Relaxed structures from a DFT study of an ordered alloy with Mg on 1 of 16 Si sites in Si (Fd-3m); neutral Si15Mg cell of symmetry F-43m, in tension along [111]

They can include metastable forms, forms that only their symmetry keeps from distorting, and reference structures, such as a clean host or a free molecule. Many lattices were held, and may come from another functional.

The crystal with its guest (Si15Mg), relaxed in r2SCAN with its tensile strain held at 1% and its other strains free:
{"group": "R3m", "cell": {"a": 7.758, "c": 19.249}, "sites": [["Mg", "3a", 0, 0, 0.0011], ["Si", "3a", 0, 0, 0.1318], ["Si", "3a", 0, 0, 0.5003], ["Si", "3a", 0, 0, 0.6244], ["Si", "9b", 0.0008, 0.5004, 0.125], ["Si", "9b", 0.1668, 0.3337, 0.8335], ["Si", "9b", 0.1669, 0.3337, 0.3338], ["Si", "9b", 0.1766, 0.3533, 0.9552]]}

The crystal with its guest (Si15Mg), relaxed in r2SCAN with its tensile strain held at 2.5% and its other strains free:
{"group": "R3m", "cell": {"a": 7.721, "c": 19.535}, "sites": [["Mg", "3a", 0, 0, 0.0019], ["Si", "3a", 0, 0, 0.1296], ["Si", "3a", 0, 0, 0.5008], ["Si", "3a", 0, 0, 0.6243], ["Si", "9b", 0.0005, 0.5002, 0.1252], ["Si", "9b", 0.1671, 0.3341, 0.3347], ["Si", "9b", 0.1679, 0.3357, 0.8338], ["Si", "9b", 0.1774, 0.3547, 0.9541]]}

The crystal with its guest (Si15Mg), relaxed in r2SCAN with its tensile strain held at 5% and its other strains free:
{"group": "R3m", "cell": {"a": 7.664, "c": 20.011}, "sites": [["Mg", "3a", 0, 0, 0.0021], ["Si", "3a", 0, 0, 0.1261], ["Si", "3a", 0, 0, 0.5017], ["Si", "3a", 0, 0, 0.6243], ["Si", "9b", 0.1667, 0.3334, 0.459], ["Si", "9b", 0.1674, 0.3348, 0.336], ["Si", "9b", 0.1697, 0.3394, 0.8342], ["Si", "9b", 0.1792, 0.3584, 0.9526]]}

The crystal with its guest (Si15Mg), relaxed in r2SCAN with its tensile strain held at 7.5% and its other strains free:
{"group": "R3m", "cell": {"a": 7.624, "c": 20.488}, "sites": [["Mg", "3a", 0, 0, 0.9952], ["Si", "3a", 0, 0, 0.3761], ["Si", "3a", 0, 0, 0.4981], ["Si", "3a", 0, 0, 0.8733], ["Si", "9b", 0.0001, 0.5001, 0.8747], ["Si", "9b", 0.0012, 0.5006, 0.9974], ["Si", "9b", 0.006, 0.503, 0.4988], ["Si", "9b", 0.0241, 0.5121, 0.3816]]}

The crystal with its guest (Si15Mg), relaxed in r2SCAN with its tensile strain held at 10% and its other strains free:
{"group": "R3m", "cell": {"a": 7.595, "c": 20.964}, "sites": [["Mg", "3a", 0, 0, 0.9918], ["Si", "3a", 0, 0, 0.3767], ["Si", "3a", 0, 0, 0.4984], ["Si", "3a", 0, 0, 0.8717], ["Si", "9b", 0, 0.5, 0.8751], ["Si", "9b", 0.0008, 0.5004, 0.998], ["Si", "9b", 0.0047, 0.5024, 0.4984], ["Si", "9b", 0.0207, 0.5103, 0.3822]]}

The crystal with its guest (Si15Mg), relaxed in r2SCAN with its tensile strain held at 12.5% and its other strains free:
{"group": "R3m", "cell": {"a": 7.569, "c": 21.44}, "sites": [["Mg", "3a", 0, 0, 0.0103], ["Si", "3a", 0, 0, 0.129], ["Si", "3a", 0, 0, 0.5013], ["Si", "3a", 0, 0, 0.6229], ["Si", "9b", 0.1668, 0.3335, 0.4583], ["Si", "9b", 0.1671, 0.3341, 0.3346], ["Si", "9b", 0.1687, 0.3375, 0.8353], ["Si", "9b", 0.1758, 0.3516, 0.9506]]}

The crystal with its guest (Si15Mg), relaxed in r2SCAN with its tensile strain held at 15% and its other strains free:
{"group": "R3m", "cell": {"a": 7.546, "c": 21.917}, "sites": [["Mg", "3a", 0, 0, 0.9877], ["Si", "3a", 0, 0, 0.3775], ["Si", "3a", 0, 0, 0.4988], ["Si", "3a", 0, 0, 0.8699], ["Si", "9b", 0.0004, 0.5002, 0.8745], ["Si", "9b", 0.0008, 0.5004, 0.9996], ["Si", "9b", 0.0032, 0.5016, 0.4978], ["Si", "9b", 0.0177, 0.5088, 0.3834]]}

The crystal with its guest (Si15Mg), relaxed in r2SCAN with its tensile strain held at 20% and its other strains free:
{"group": "R3m", "cell": {"a": 7.515, "c": 22.87}, "sites": [["Mg", "3a", 0, 0, 0.0143], ["Si", "3a", 0, 0, 0.1309], ["Si", "3a", 0, 0, 0.5026], ["Si", "3a", 0, 0, 0.6199], ["Si", "9b", 0.1669, 0.3337, 0.463], ["Si", "9b", 0.168, 0.336, 0.3302], ["Si", "9b", 0.1684, 0.3368, 0.8366], ["Si", "9b", 0.1777, 0.3553, 0.9477]]}

The crystal with its guest (Si15Mg), relaxed in r2SCAN with its tensile strain held at 17.5% and its other strains free:
{"group": "R3m", "cell": {"a": 7.527, "c": 22.393}, "sites": [["Mg", "3a", 0, 0, 0.0133], ["Si", "3a", 0, 0, 0.1304], ["Si", "3a", 0, 0, 0.5019], ["Si", "3a", 0, 0, 0.6214], ["Si", "9b", 0.1668, 0.3336, 0.4605], ["Si", "9b", 0.1675, 0.3349, 0.3323], ["Si", "9b", 0.1683, 0.3365, 0.8359], ["Si", "9b", 0.1766, 0.3531, 0.9489]]}

The crystal with its guest (Si15Mg), relaxed in PBEsol with its tensile strain held at 1% and its other strains free:
{"group": "R3m", "cell": {"a": 7.748, "c": 19.227}, "sites": [["Mg", "3a", 0, 0, 0.9989], ["Si", "3a", 0, 0, 0.3756], ["Si", "3a", 0, 0, 0.4997], ["Si", "3a", 0, 0, 0.8682], ["Si", "9b", 0.0001, 0.5, 0.4999], ["Si", "9b", 0.0007, 0.5003, 0.9994], ["Si", "9b", 0.0201, 0.5101, 0.3782], ["Si", "9b", 0.1671, 0.3342, 0.2083]]}

The crystal with its guest (Si15Mg), relaxed in PBEsol with its tensile strain held at 2.5% and its other strains free:
{"group": "R3m", "cell": {"a": 7.666, "c": 19.513}, "sites": [["Mg", "3a", 0, 0, 0.984], ["Si", "3a", 0, 0, 0.1134], ["Si", "3a", 0, 0, 0.504], ["Si", "3a", 0, 0, 0.6269], ["Si", "9b", 0.1676, 0.3353, 0.4633], ["Si", "9b", 0.169, 0.338, 0.3406], ["Si", "9b", 0.1751, 0.3502, 0.8333], ["Si", "9b", 0.1902, 0.3805, 0.9534]]}

The crystal with its guest (Si15Mg), relaxed in PBEsol with its tensile strain held at 1.75% and its other strains free:
{"group": "R3m", "cell": {"a": 7.728, "c": 19.37}, "sites": [["Mg", "3a", 0, 0, 0.0001], ["Si", "3a", 0, 0, 0.1293], ["Si", "3a", 0, 0, 0.5009], ["Si", "3a", 0, 0, 0.6246], ["Si", "9b", 0.0005, 0.5003, 0.1254], ["Si", "9b", 0.1672, 0.3344, 0.3348], ["Si", "9b", 0.1677, 0.3354, 0.8336], ["Si", "9b", 0.1778, 0.3556, 0.9546]]}

The crystal with its guest (Si15Mg), relaxed in PBEsol with its tensile strain held at 2.13% and its other strains free:
{"group": "R3m", "cell": {"a": 7.716, "c": 19.442}, "sites": [["Mg", "3a", 0, 0, 0.9986], ["Si", "3a", 0, 0, 0.1272], ["Si", "3a", 0, 0, 0.5013], ["Si", "3a", 0, 0, 0.6248], ["Si", "9b", 0.0002, 0.5001, 0.1259], ["Si", "9b", 0.1674, 0.3348, 0.3355], ["Si", "9b", 0.1686, 0.3373, 0.8336], ["Si", "9b", 0.1791, 0.3582, 0.9542]]}

The crystal with its guest (Si15Mg), relaxed in PBEsol with its tensile strain held at 5% and its other strains free:
{"group": "R3m", "cell": {"a": 7.627, "c": 19.989}, "sites": [["Mg", "3a", 0, 0, 0.0078], ["Si", "3a", 0, 0, 0.3744], ["Si", "3a", 0, 0, 0.4964], ["Si", "3a", 0, 0, 0.882], ["Si", "9b", 0.0012, 0.5006, 0.8719], ["Si", "9b", 0.0038, 0.5019, 0.9939], ["Si", "9b", 0.0135, 0.5068, 0.4995], ["Si", "9b", 0.0413, 0.5207, 0.3811]]}

The crystal with its guest (Si15Mg), relaxed in PBEsol with its tensile strain held at 3.75% and its other strains free:
{"group": "R3m", "cell": {"a": 7.646, "c": 19.751}, "sites": [["Mg", "3a", 0, 0, 0.0118], ["Si", "3a", 0, 0, 0.3737], ["Si", "3a", 0, 0, 0.4962], ["Si", "3a", 0, 0, 0.8843], ["Si", "9b", 0.0016, 0.5008, 0.8709], ["Si", "9b", 0.0042, 0.5021, 0.9933], ["Si", "9b", 0.0153, 0.5077, 0.4998], ["Si", "9b", 0.0446, 0.5223, 0.3806]]}

The crystal with its guest (Si15Mg), relaxed in PBEsol with its tensile strain held at 3.12% and its other strains free:
{"group": "R3m", "cell": {"a": 7.655, "c": 19.631}, "sites": [["Mg", "3a", 0, 0, 0.0139], ["Si", "3a", 0, 0, 0.3734], ["Si", "3a", 0, 0, 0.4961], ["Si", "3a", 0, 0, 0.8854], ["Si", "9b", 0.0018, 0.5009, 0.8705], ["Si", "9b", 0.0045, 0.5022, 0.993], ["Si", "9b", 0.0161, 0.5081, 0.4999], ["Si", "9b", 0.0462, 0.5231, 0.3803]]}

The crystal with its guest (Si15Mg), relaxed in PBEsol with its tensile strain held at 2.81% and its other strains free:
{"group": "R3m", "cell": {"a": 7.66, "c": 19.572}, "sites": [["Mg", "3a", 0, 0, 0.9851], ["Si", "3a", 0, 0, 0.114], ["Si", "3a", 0, 0, 0.5039], ["Si", "3a", 0, 0, 0.6268], ["Si", "9b", 0.1676, 0.3352, 0.4631], ["Si", "9b", 0.169, 0.3379, 0.3404], ["Si", "9b", 0.1749, 0.3499, 0.8333], ["Si", "9b", 0.1899, 0.3798, 0.9532]]}

The crystal with its guest (Si15Mg), relaxed in PBEsol with its tensile strain held at 7.5% and its other strains free:
{"group": "R3m", "cell": {"a": 7.587, "c": 20.465}, "sites": [["Mg", "3a", 0, 0, 0.0021], ["Si", "3a", 0, 0, 0.3755], ["Si", "3a", 0, 0, 0.4966], ["Si", "3a", 0, 0, 0.8788], ["Si", "9b", 0.0006, 0.5003, 0.8732], ["Si", "9b", 0.0035, 0.5017, 0.9946], ["Si", "9b", 0.0108, 0.5054, 0.4991], ["Si", "9b", 0.0382, 0.5191, 0.3821]]}

The crystal with its guest (Si15Mg), relaxed in PBEsol with its tensile strain held at 10% and its other strains free:
{"group": "R3m", "cell": {"a": 7.548, "c": 20.94}, "sites": [["Mg", "3a", 0, 0, 0.0008], ["Si", "3a", 0, 0, 0.1223], ["Si", "3a", 0, 0, 0.5033], ["Si", "3a", 0, 0, 0.6237], ["Si", "9b", 0.1669, 0.3338, 0.4597], ["Si", "9b", 0.1686, 0.3372, 0.3387], ["Si", "9b", 0.1717, 0.3434, 0.8346], ["Si", "9b", 0.1863, 0.3726, 0.9503]]}

The crystal with its guest (Si15Mg), relaxed in PBEsol with its tensile strain held at 12.5% and its other strains free:
{"group": "R3m", "cell": {"a": 7.528, "c": 21.416}, "sites": [["Mg", "3a", 0, 0, 0.0072], ["Si", "3a", 0, 0, 0.1268], ["Si", "3a", 0, 0, 0.5024], ["Si", "3a", 0, 0, 0.6222], ["Si", "9b", 0.1668, 0.3336, 0.4588], ["Si", "9b", 0.1683, 0.3367, 0.3368], ["Si", "9b", 0.1697, 0.3394, 0.8352], ["Si", "9b", 0.1823, 0.3645, 0.9497]]}

The crystal with its guest (Si15Mg), relaxed in PBEsol with its tensile strain held at 15% and its other strains free:
{"group": "R3m", "cell": {"a": 7.452, "c": 21.892}, "sites": [["Mg", "3a", 0, 0, 0.001], ["Si", "3a", 0, 0, 0.3769], ["Si", "3a", 0, 0, 0.4958], ["Si", "3a", 0, 0, 0.8791], ["Si", "9b", 0.0006, 0.5003, 0.8726], ["Si", "9b", 0.0081, 0.504, 0.9922], ["Si", "9b", 0.0105, 0.5053, 0.4989], ["Si", "9b", 0.0678, 0.5339, 0.3854]]}

The crystal with its guest (Si15Mg), relaxed in PBEsol with its tensile strain held at 13.75% and its other strains free:
{"group": "R3m", "cell": {"a": 7.466, "c": 21.654}, "sites": [["Mg", "3a", 0, 0, 0.9981], ["Si", "3a", 0, 0, 0.1211], ["Si", "3a", 0, 0, 0.5047], ["Si", "3a", 0, 0, 0.6237], ["Si", "9b", 0.0003, 0.5001, 0.127], ["Si", "9b", 0.1702, 0.3405, 0.3416], ["Si", "9b", 0.1717, 0.3435, 0.834], ["Si", "9b", 0.2008, 0.4016, 0.9482]]}

The crystal with its guest (Si15Mg), relaxed in PBEsol with its tensile strain held at 13.13% and its other strains free:
{"group": "R3m", "cell": {"a": 7.465, "c": 21.536}, "sites": [["Mg", "3a", 0, 0, 0.9956], ["Si", "3a", 0, 0, 0.1193], ["Si", "3a", 0, 0, 0.5046], ["Si", "3a", 0, 0, 0.624], ["Si", "9b", 0.1669, 0.3339, 0.4608], ["Si", "9b", 0.1706, 0.3412, 0.342], ["Si", "9b", 0.1729, 0.3457, 0.8341], ["Si", "9b", 0.2008, 0.4016, 0.9486]]}

The crystal with its guest (Si15Mg), relaxed in PBEsol with its tensile strain held at 12.81% and its other strains free:
{"group": "R3m", "cell": {"a": 7.478, "c": 21.475}, "sites": [["Mg", "3a", 0, 0, 0.998], ["Si", "3a", 0, 0, 0.12], ["Si", "3a", 0, 0, 0.504], ["Si", "3a", 0, 0, 0.6231], ["Si", "9b", 0.1672, 0.3343, 0.4607], ["Si", "9b", 0.1706, 0.3411, 0.3412], ["Si", "9b", 0.1728, 0.3455, 0.8345], ["Si", "9b", 0.1984, 0.3969, 0.9486]]}

The crystal with its guest (Si15Mg), relaxed in PBEsol with its tensile strain held at 13.44% and its other strains free:
{"group": "R3m", "cell": {"a": 7.468, "c": 21.595}, "sites": [["Mg", "3a", 0, 0, 0.9976], ["Si", "3a", 0, 0, 0.1208], ["Si", "3a", 0, 0, 0.5047], ["Si", "3a", 0, 0, 0.6238], ["Si", "9b", 0.0001, 0.5001, 0.1271], ["Si", "9b", 0.1702, 0.3404, 0.3415], ["Si", "9b", 0.1719, 0.3439, 0.834], ["Si", "9b", 0.1998, 0.3997, 0.9484]]}

The crystal with its guest (Si15Mg), relaxed in PBEsol with its tensile strain held at 14.37% and its other strains free:
{"group": "R3m", "cell": {"a": 7.449, "c": 21.772}, "sites": [["Mg", "3a", 0, 0, 0.9974], ["Si", "3a", 0, 0, 0.1196], ["Si", "3a", 0, 0, 0.5046], ["Si", "3a", 0, 0, 0.624], ["Si", "9b", 0.1668, 0.3336, 0.4608], ["Si", "9b", 0.1706, 0.3412, 0.342], ["Si", "9b", 0.1725, 0.345, 0.834], ["Si", "9b", 0.2028, 0.4057, 0.948]]}

The crystal with its guest (Si15Mg), relaxed in PBEsol with its tensile strain held at 17.5% and its other strains free:
{"group": "R3m", "cell": {"a": 7.423, "c": 22.368}, "sites": [["Mg", "3a", 0, 0, 0.001], ["Si", "3a", 0, 0, 0.1221], ["Si", "3a", 0, 0, 0.5033], ["Si", "3a", 0, 0, 0.6231], ["Si", "9b", 0.1669, 0.3337, 0.4606], ["Si", "9b", 0.171, 0.3419, 0.8341], ["Si", "9b", 0.1715, 0.3431, 0.3413], ["Si", "9b", 0.2052, 0.4104, 0.9474]]}

The crystal with its guest (Si15Mg), relaxed in PBEsol with its tensile strain held at 20% and its other strains free:
{"group": "R3m", "cell": {"a": 7.414, "c": 22.844}, "sites": [["Mg", "3a", 0, 0, 0.9966], ["Si", "3a", 0, 0, 0.378], ["Si", "3a", 0, 0, 0.4965], ["Si", "3a", 0, 0, 0.877], ["Si", "9b", 0.0009, 0.5005, 0.8714], ["Si", "9b", 0.0093, 0.5046, 0.4985], ["Si", "9b", 0.0095, 0.5048, 0.993], ["Si", "9b", 0.0852, 0.5426, 0.3877]]}

The crystal with its guest (Si15Mg), relaxed in PBEsol with its tensile strain held at 16.88% and its other strains free, with forces of up to 0.12 eV/Å left:
{"group": "R3m", "cell": {"a": 7.432, "c": 22.25}, "sites": [["Mg", "3a", 0, 0, 0.9978], ["Si", "3a", 0, 0, 0.1208], ["Si", "3a", 0, 0, 0.5045], ["Si", "3a", 0, 0, 0.6237], ["Si", "9b", 0.1668, 0.3337, 0.4614], ["Si", "9b", 0.1707, 0.3414, 0.3414], ["Si", "9b", 0.1718, 0.3436, 0.8345], ["Si", "9b", 0.2046, 0.4092, 0.9471]]}

The crystal with its guest (Si15Mg), relaxed in PBEsol with its tensile strain held at 16.57% and its other strains free, with forces of up to 0.22 eV/Å left:
{"group": "R3m", "cell": {"a": 7.436, "c": 22.191}, "sites": [["Mg", "3a", 0, 0, 0.9956], ["Si", "3a", 0, 0, 0.1199], ["Si", "3a", 0, 0, 0.5047], ["Si", "3a", 0, 0, 0.6242], ["Si", "9b", 0.1669, 0.3337, 0.4614], ["Si", "9b", 0.1707, 0.3415, 0.3418], ["Si", "9b", 0.172, 0.3439, 0.8345], ["Si", "9b", 0.2045, 0.4091, 0.9475]]}

The crystal with its guest (Si15Mg), relaxed in PBEsol with its tensile strain held at 18.75% and its other strains free, with forces of up to 0.21 eV/Å left:
{"group": "R3m", "cell": {"a": 7.425, "c": 22.606}, "sites": [["Mg", "3a", 0, 0, 0.0054], ["Si", "3a", 0, 0, 0.1238], ["Si", "3a", 0, 0, 0.5026], ["Si", "3a", 0, 0, 0.6201], ["Si", "9b", 0.1675, 0.335, 0.4617], ["Si", "9b", 0.171, 0.3421, 0.835], ["Si", "9b", 0.173, 0.346, 0.3403], ["Si", "9b", 0.2124, 0.4248, 0.9457]]}

The crystal with its guest (Si15Mg), relaxed in PBEsol with its tensile strain held at 16.25% and its other strains free:
{"group": "R3m", "cell": {"a": 7.439, "c": 22.13}, "sites": [["Mg", "3a", 0, 0, 0.0004], ["Si", "3a", 0, 0, 0.1219], ["Si", "3a", 0, 0, 0.5038], ["Si", "3a", 0, 0, 0.6228], ["Si", "9b", 0.1669, 0.3339, 0.4607], ["Si", "9b", 0.1711, 0.3423, 0.341], ["Si", "9b", 0.1714, 0.3429, 0.8344], ["Si", "9b", 0.2025, 0.405, 0.9477]]}

The crystal with its guest (Si15Mg), relaxed in PBEsol with its tensile strain held at 16.57% and its other strains free:
{"group": "R3m", "cell": {"a": 7.44, "c": 22.191}, "sites": [["Mg", "3a", 0, 0, 0.9986], ["Si", "3a", 0, 0, 0.3772], ["Si", "3a", 0, 0, 0.4959], ["Si", "3a", 0, 0, 0.8773], ["Si", "9b", 0.0002, 0.5001, 0.8726], ["Si", "9b", 0.0074, 0.5037, 0.9933], ["Si", "9b", 0.0091, 0.5045, 0.4987], ["Si", "9b", 0.0651, 0.5325, 0.3858]]}

The crystal with its guest (Si15Mg), relaxed in PBEsol with its tensile strain held at 17.19% and its other strains free, with forces of up to 0.27 eV/Å left:
{"group": "R3m", "cell": {"a": 7.428, "c": 22.309}, "sites": [["Mg", "3a", 0, 0, 0.9973], ["Si", "3a", 0, 0, 0.1221], ["Si", "3a", 0, 0, 0.5027], ["Si", "3a", 0, 0, 0.6244], ["Si", "9b", 0.1673, 0.3345, 0.4601], ["Si", "9b", 0.1711, 0.3423, 0.8342], ["Si", "9b", 0.1712, 0.3424, 0.3419], ["Si", "9b", 0.2029, 0.4058, 0.9482]]}

The crystal with its guest (Si15Mg), relaxed in PBEsol with its tensile strain held at 17.19% and its other strains free:
{"group": "R3m", "cell": {"a": 7.437, "c": 22.309}, "sites": [["Mg", "3a", 0, 0, 0.9985], ["Si", "3a", 0, 0, 0.377], ["Si", "3a", 0, 0, 0.4961], ["Si", "3a", 0, 0, 0.8771], ["Si", "9b", 0.0002, 0.5001, 0.8726], ["Si", "9b", 0.0073, 0.5036, 0.9934], ["Si", "9b", 0.0086, 0.5043, 0.4987], ["Si", "9b", 0.0643, 0.5321, 0.3858]]}

The crystal with its guest (Si15Mg), relaxed in RPBE with its tensile strain held at 1% and its other strains free:
{"group": "R3m", "cell": {"a": 7.845, "c": 19.463}, "sites": [["Mg", "3a", 0, 0, 0.0011], ["Si", "3a", 0, 0, 0.1318], ["Si", "3a", 0, 0, 0.5003], ["Si", "3a", 0, 0, 0.6245], ["Si", "9b", 0.0008, 0.5004, 0.125], ["Si", "9b", 0.1668, 0.3336, 0.3337], ["Si", "9b", 0.167, 0.3339, 0.8335], ["Si", "9b", 0.1767, 0.3534, 0.9552]]}

The crystal with its guest (Si15Mg), relaxed in RPBE with its tensile strain held at 2.5% and its other strains free:
{"group": "R3m", "cell": {"a": 7.809, "c": 19.752}, "sites": [["Mg", "3a", 0, 0, 0.0019], ["Si", "3a", 0, 0, 0.1298], ["Si", "3a", 0, 0, 0.5008], ["Si", "3a", 0, 0, 0.6243], ["Si", "9b", 0.0005, 0.5002, 0.1252], ["Si", "9b", 0.167, 0.334, 0.3345], ["Si", "9b", 0.1679, 0.3358, 0.8338], ["Si", "9b", 0.1773, 0.3547, 0.9542]]}

The crystal with its guest (Si15Mg), relaxed in RPBE with its tensile strain held at 5% and its other strains free:
{"group": "R3m", "cell": {"a": 7.753, "c": 20.234}, "sites": [["Mg", "3a", 0, 0, 0.002], ["Si", "3a", 0, 0, 0.1261], ["Si", "3a", 0, 0, 0.5016], ["Si", "3a", 0, 0, 0.6243], ["Si", "9b", 0.1667, 0.3335, 0.4591], ["Si", "9b", 0.1673, 0.3347, 0.336], ["Si", "9b", 0.1698, 0.3396, 0.8342], ["Si", "9b", 0.1794, 0.3587, 0.9527]]}

The crystal with its guest (Si15Mg), relaxed in RPBE with its tensile strain held at 7.5% and its other strains free:
{"group": "R3m", "cell": {"a": 7.713, "c": 20.716}, "sites": [["Mg", "3a", 0, 0, 0.0043], ["Si", "3a", 0, 0, 0.1264], ["Si", "3a", 0, 0, 0.5019], ["Si", "3a", 0, 0, 0.6239], ["Si", "9b", 0.1667, 0.3335, 0.4588], ["Si", "9b", 0.1673, 0.3345, 0.336], ["Si", "9b", 0.17, 0.3399, 0.8345], ["Si", "9b", 0.1793, 0.3585, 0.9518]]}

The crystal with its guest (Si15Mg), relaxed in RPBE with its tensile strain held at 10% and its other strains free:
{"group": "R3m", "cell": {"a": 7.684, "c": 21.198}, "sites": [["Mg", "3a", 0, 0, 0.0075], ["Si", "3a", 0, 0, 0.1281], ["Si", "3a", 0, 0, 0.5015], ["Si", "3a", 0, 0, 0.6233], ["Si", "9b", 0.1667, 0.3334, 0.4583], ["Si", "9b", 0.1671, 0.3343, 0.3354], ["Si", "9b", 0.1693, 0.3386, 0.8349], ["Si", "9b", 0.1779, 0.3558, 0.9512]]}

The crystal with its guest (Si15Mg), relaxed in RPBE with its tensile strain held at 12.5% and its other strains free:
{"group": "R3m", "cell": {"a": 7.659, "c": 21.68}, "sites": [["Mg", "3a", 0, 0, 0.0098], ["Si", "3a", 0, 0, 0.1289], ["Si", "3a", 0, 0, 0.5013], ["Si", "3a", 0, 0, 0.623], ["Si", "9b", 0.1667, 0.3335, 0.4585], ["Si", "9b", 0.1671, 0.3342, 0.3348], ["Si", "9b", 0.1689, 0.3378, 0.8351], ["Si", "9b", 0.1769, 0.3539, 0.9506]]}

The crystal with its guest (Si15Mg), relaxed in RPBE with its tensile strain held at 15% and its other strains free:
{"group": "R3m", "cell": {"a": 7.634, "c": 22.161}, "sites": [["Mg", "3a", 0, 0, 0.0115], ["Si", "3a", 0, 0, 0.1297], ["Si", "3a", 0, 0, 0.5013], ["Si", "3a", 0, 0, 0.6225], ["Si", "9b", 0.1668, 0.3336, 0.4593], ["Si", "9b", 0.1673, 0.3346, 0.3339], ["Si", "9b", 0.1685, 0.3371, 0.8353], ["Si", "9b", 0.1772, 0.3544, 0.9498]]}

The crystal with its guest (Si15Mg), relaxed in RPBE with its tensile strain held at 20% and its other strains free:
{"group": "R3m", "cell": {"a": 7.592, "c": 23.125}, "sites": [["Mg", "3a", 0, 0, 0.9875], ["Si", "3a", 0, 0, 0.3809], ["Si", "3a", 0, 0, 0.4963], ["Si", "3a", 0, 0, 0.8704], ["Si", "9b", 0.0002, 0.5001, 0.8689], ["Si", "9b", 0.0041, 0.502, 0.0029], ["Si", "9b", 0.0051, 0.5026, 0.4966], ["Si", "9b", 0.0309, 0.5154, 0.3866]]}

The crystal with its guest (Si15Mg), relaxed in RPBE with its tensile strain held at 18.75% and its other strains free:
{"group": "R3m", "cell": {"a": 7.611, "c": 22.884}, "sites": [["Mg", "3a", 0, 0, 0.9873], ["Si", "3a", 0, 0, 0.3795], ["Si", "3a", 0, 0, 0.4974], ["Si", "3a", 0, 0, 0.8699], ["Si", "9b", 0.0002, 0.5001, 0.8709], ["Si", "9b", 0.0025, 0.5013, 0.002], ["Si", "9b", 0.0041, 0.5021, 0.4972], ["Si", "9b", 0.025, 0.5125, 0.3852]]}

The crystal with its guest (Si15Mg), relaxed in RPBE with its tensile strain held at 17.5% and its other strains free:
{"group": "R3m", "cell": {"a": 7.618, "c": 22.643}, "sites": [["Mg", "3a", 0, 0, 0.0126], ["Si", "3a", 0, 0, 0.1302], ["Si", "3a", 0, 0, 0.5022], ["Si", "3a", 0, 0, 0.6212], ["Si", "9b", 0.1667, 0.3335, 0.4611], ["Si", "9b", 0.1676, 0.3353, 0.3322], ["Si", "9b", 0.1686, 0.3372, 0.8359], ["Si", "9b", 0.1781, 0.3562, 0.9487]]}
